Relaxed crystal structures

InAl3Bi4 (P-43m), relaxed in r2SCAN+rVV10:
{"group": "P-43m", "cell": {"a": 6.433}, "sites": [["In", "1a", 0, 0, 0], ["Al", "3c", 0, 0.5, 0.5], ["Bi", "4e", 0.2582, 0.2582, 0.2582]]}

InBi (P63mc), relaxed in r2SCAN+rVV10:
{"group": "P6_3mc", "cell": {"a": 4.734, "c": 7.799}, "sites": [["In", "2b", "1/3", "2/3", 0], ["Bi", "2b", "1/3", "2/3", 0.374]]}

In3AlBi4 (P-43m), relaxed in PBEsol:
{"group": "P-43m", "cell": {"a": 6.625}, "sites": [["Al", "1a", 0, 0, 0], ["In", "3c", 0, 0.5, 0.5], ["Bi", "4e", 0.2418, 0.2418, 0.2418]]}

In3AlBi4 (I-42m), relaxed in r2SCAN+rVV10:
{"group": "I-42m", "cell": {"a": 6.619, "c": 13.227}, "sites": [["Al", "2a", 0, 0, 0], ["In", "2b", 0, 0, 0.5], ["In", "4d", 0, 0.5, 0.25], ["Bi", "8i", 0.2398, 0.2398, 0.1209]]}

In3AlBi4 (P-42m), relaxed in r2SCAN+rVV10:
{"group": "P-42m", "cell": {"a": 6.71, "c": 5.358}, "sites": [["Al", "1a", 0, 0, 0], ["In", "1d", 0.5, 0.5, 0], ["In", "2e", 0.5, 0, 0], ["Bi", "4n", 0.2382, 0.2382, 0.3501]]}
